Relaxed structures: Pn-3m Cu2O(110) on Fd-3m ZnAl2O4(110)

2 cells of Cu2O(110) on 1 of ZnAl2O4(110), with [1-10] along [1-10]; the film is strained by −4.9% and −4.9% in the plane and +7.8% along its normal. The learned potential PET-MAD placed the film on the substrate, for up to three pairs of terminations. DFT then relaxed up to 6 Å on each side of the interface, with the rest of the substrate held and the rest of the film rigid, and the same atoms of each slab alone.

The interface (28 Al, 64 Cu, 88 O and 14 Zn atoms), relaxed in r2SCAN+rVV10:
194
Lattice="5.7 0 0 0 8.0611 0 0 0 60.48" pbc="T T F"
O 2.866 4.608 7.581
O 2.851 1.198 8.065
Al 2.853 3.015 8.113
Zn 2.852 5.989 8.89
O 1.526 2.832 9.339
O 4.173 2.827 9.346
O 1.37 7.19 9.336
O 4.332 7.191 9.338
Al 1.566 0.882 9.406
Al 4.135 0.881 9.411
Zn 5.697 3.913 9.471
O 0.002 0.923 10.397
Al 0.001 7.003 10.539
O 2.848 1.16 10.687
Al 2.848 3.041 10.806
O 2.85 4.896 10.844
O 0 5.151 10.845
Zn 0 1.968 12.11
Al 1.438 5.068 12.118
Al 4.261 5.068 12.118
O 1.243 6.94 12.123
O 4.456 6.94 12.124
O 1.558 3.135 12.151
O 4.139 3.135 12.152
Zn 2.85 7.971 12.189
O 2.85 4.924 13.388
O 0 5.153 13.388
Al 2.85 3.023 13.55
Al 0 7.053 13.55
O 0 0.893 13.712
O 2.85 1.122 13.712
Al 1.425 1.008 14.975
Al 4.275 1.008 14.975
O 1.587 2.908 14.975
O 4.113 2.908 14.975
Zn 0 4.03 14.975
Zn 2.85 6.046 14.975
O 1.263 7.168 14.975
O 4.437 7.168 14.975
O 0 0.893 16.238
O 2.85 1.122 16.238
Al 2.85 3.023 16.4
Al 0 7.053 16.4
O 2.85 4.924 16.562
O 0 5.153 16.562
Zn 2.85 0 17.825
Zn 0 2.015 17.825
O 1.587 3.137 17.825
O 4.113 3.137 17.825
Al 1.425 5.038 17.825
Al 4.275 5.038 17.825
O 1.263 6.939 17.825
O 4.437 6.939 17.825
O 2.85 4.924 19.088
O 0 5.153 19.088
Al 2.85 3.023 19.25
Al 0 7.053 19.25
O 0 0.893 19.412
O 2.85 1.122 19.412
Al 1.425 1.008 20.675
Al 4.275 1.008 20.675
O 1.587 2.908 20.675
O 4.113 2.908 20.675
Zn 0 4.03 20.675
Zn 2.85 6.046 20.675
O 1.263 7.168 20.675
O 4.437 7.168 20.675
O 0 0.893 21.938
O 2.85 1.122 21.938
Al 2.85 3.023 22.1
Al 0 7.053 22.1
O 2.85 4.924 22.262
O 0 5.153 22.262
Zn 5.699 2.008 23.548
O 1.569 3.142 23.508
O 4.12 3.135 23.507
Al 1.415 5.037 23.533
Al 4.279 5.035 23.528
O 4.45 6.929 23.512
Zn 2.85 7.989 23.452
O 1.245 6.932 23.551
O 2.845 4.914 24.766
O 5.695 5.123 24.838
Al 2.837 3.05 24.916
O 2.811 1.156 24.957
Al 5.684 7.011 25.031
O 0.017 0.925 25.211
Al 4.144 0.933 26.206
O 4.357 7.237 26.235
Al 1.526 0.967 26.27
O 4.16 2.835 26.309
O 1.541 2.865 26.377
Zn 2.909 6.052 26.356
O 1.287 7.206 26.38
Zn 5.682 4.086 26.539
O 2.862 1.089 27.512
Al 2.919 2.95 27.708
O 2.809 4.762 27.757
Cu 0.846 6.277 28.007
Cu 4.408 5.235 28.595
O 0.532 1.299 29.136
Cu 0.058 3.185 29.149
Cu 2.033 0.117 29.431
O 3.539 2.93 29.396
O 0.418 5.106 29.44
Cu 4.903 0.063 29.493
O 3.469 6.979 29.575
Cu 2.157 4.18 30.043
Cu 3.49 1.971 30.948
Cu 0.745 1.754 30.991
Cu 0.575 5.983 31.054
Cu 3.453 6.089 31.159
O 3.538 1.118 32.595
O 0.692 2.733 32.598
Cu 2.095 3.923 32.586
Cu 2.109 8.031 32.612
Cu 4.955 8.017 32.618
Cu 4.986 3.903 32.664
O 3.551 5.04 32.67
O 0.688 6.874 32.665
Cu 0.684 1.93 34.249
Cu 3.534 1.928 34.25
Cu 0.684 5.961 34.249
Cu 3.534 5.958 34.25
O 0.682 1.052 35.865
O 3.533 2.806 35.865
Cu 2.106 3.943 35.863
Cu 4.956 3.947 35.865
O 0.682 5.083 35.865
O 3.533 6.836 35.865
Cu 2.106 7.973 35.863
Cu 4.956 7.977 35.865
Cu 0.684 1.928 37.482
Cu 3.534 1.93 37.481
Cu 0.684 5.958 37.482
Cu 3.534 5.961 37.481
O 3.532 1.052 39.097
O 0.683 2.806 39.097
Cu 2.106 3.947 39.097
Cu 4.956 3.943 39.095
O 3.532 5.083 39.097
O 0.683 6.836 39.097
Cu 2.106 7.977 39.097
Cu 4.956 7.973 39.095
Cu 0.684 1.93 40.713
Cu 3.534 1.928 40.714
Cu 0.684 5.961 40.713
Cu 3.534 5.958 40.714
O 0.682 1.052 42.329
O 3.533 2.806 42.329
Cu 2.106 3.943 42.327
Cu 4.956 3.947 42.328
O 0.682 5.083 42.329
O 3.533 6.836 42.329
Cu 2.106 7.973 42.327
Cu 4.956 7.977 42.328
Cu 0.684 1.928 43.946
Cu 3.534 1.93 43.945
Cu 0.684 5.958 43.946
Cu 3.534 5.961 43.945
O 3.532 1.052 45.561
O 0.683 2.806 45.561
Cu 2.106 3.947 45.56
Cu 4.956 3.943 45.559
O 3.532 5.083 45.561
O 0.683 6.836 45.561
Cu 2.106 7.977 45.56
Cu 4.956 7.973 45.559
Cu 0.684 1.93 47.177
Cu 3.534 1.928 47.178
Cu 0.684 5.961 47.177
Cu 3.534 5.958 47.178
O 0.681 1.063 48.79
O 3.532 2.809 48.776
Cu 2.109 3.956 48.763
Cu 4.957 3.951 48.771
O 0.681 5.094 48.79
O 3.532 6.839 48.776
Cu 2.109 7.987 48.763
Cu 4.957 7.981 48.771
Cu 3.53 1.749 50.278
Cu 3.53 5.779 50.278
Cu 0.68 1.851 50.467
Cu 0.68 5.882 50.467
O 3.521 0.866 51.904
Cu 1.999 3.878 51.869
Cu 5.044 3.878 51.868
O 3.521 4.896 51.904
Cu 1.999 7.908 51.869
Cu 5.044 7.908 51.868
O 0.672 2.676 52.094
O 0.672 6.707 52.094
Cu 3.518 2.425 52.934
Cu 3.518 6.455 52.934

The strained slab of Pn-3m Cu2O(110) alone (64 Cu and 32 O atoms), relaxed in r2SCAN+rVV10:
96
Lattice="5.7 0 0 0 8.0611 0 0 0 38.4" pbc="T T F"
Cu 3.789 5.534 7.178
Cu 0.41 6.415 7.184
O 0.554 1.408 7.505
O 3.647 2.481 7.5
Cu 4.836 0.277 7.623
Cu 5.065 3.612 7.622
Cu 1.896 0.224 7.664
Cu 2.305 3.665 7.663
O 0.826 4.709 7.849
O 3.375 7.24 7.845
Cu 0.668 1.916 9.278
Cu 3.538 1.974 9.274
Cu 0.749 5.654 9.483
Cu 3.461 6.295 9.479
O 3.5 1.097 10.906
O 0.714 2.788 10.911
Cu 2.151 3.934 10.935
Cu 4.983 3.941 10.93
O 3.565 5.105 10.904
O 0.649 6.842 10.909
Cu 2.062 8.014 10.935
Cu 4.93 8.005 10.929
Cu 0.685 1.938 12.528
Cu 3.535 1.936 12.529
Cu 0.685 5.969 12.528
Cu 3.535 5.966 12.529
O 0.683 1.061 14.144
O 3.534 2.814 14.145
Cu 2.107 3.951 14.142
Cu 4.957 3.955 14.144
O 0.683 5.091 14.144
O 3.534 6.845 14.145
Cu 2.107 7.982 14.142
Cu 4.957 7.985 14.144
Cu 0.685 1.936 15.761
Cu 3.535 1.938 15.76
Cu 0.685 5.966 15.761
Cu 3.535 5.969 15.76
O 3.533 1.061 17.376
O 0.684 2.814 17.377
Cu 2.107 3.955 17.376
Cu 4.957 3.951 17.374
O 3.533 5.091 17.376
O 0.684 6.845 17.377
Cu 2.107 7.985 17.376
Cu 4.957 7.982 17.374
Cu 0.685 1.938 18.992
Cu 3.535 1.936 18.993
Cu 0.685 5.969 18.992
Cu 3.535 5.966 18.993
O 0.683 1.061 20.608
O 3.534 2.814 20.608
Cu 2.107 3.951 20.606
Cu 4.957 3.955 20.608
O 0.683 5.091 20.608
O 3.534 6.845 20.608
Cu 2.107 7.982 20.606
Cu 4.957 7.985 20.608
Cu 0.685 1.936 22.225
Cu 3.535 1.938 22.224
Cu 0.685 5.966 22.225
Cu 3.535 5.969 22.224
O 3.533 1.061 23.84
O 0.684 2.814 23.84
Cu 2.107 3.955 23.84
Cu 4.957 3.951 23.838
O 3.533 5.091 23.84
O 0.684 6.845 23.84
Cu 2.107 7.985 23.84
Cu 4.957 7.982 23.838
Cu 0.685 1.938 25.456
Cu 3.535 1.936 25.457
Cu 0.685 5.969 25.456
Cu 3.535 5.966 25.457
Cu 2.11 3.965 27.043
Cu 4.958 3.959 27.05
Cu 2.11 7.995 27.043
Cu 4.958 7.99 27.05
O 0.682 1.071 27.069
O 3.533 2.817 27.055
O 0.682 5.102 27.069
O 3.533 6.848 27.055
Cu 3.531 1.757 28.557
Cu 3.531 5.787 28.557
Cu 0.681 1.859 28.746
Cu 0.681 5.89 28.746
Cu 2 3.886 30.148
Cu 5.045 3.886 30.147
Cu 2 7.916 30.148
Cu 5.045 7.916 30.147
O 3.522 0.874 30.183
O 3.522 4.904 30.183
O 0.673 2.684 30.373
O 0.673 6.715 30.373
Cu 3.519 2.433 31.214
Cu 3.519 6.463 31.214
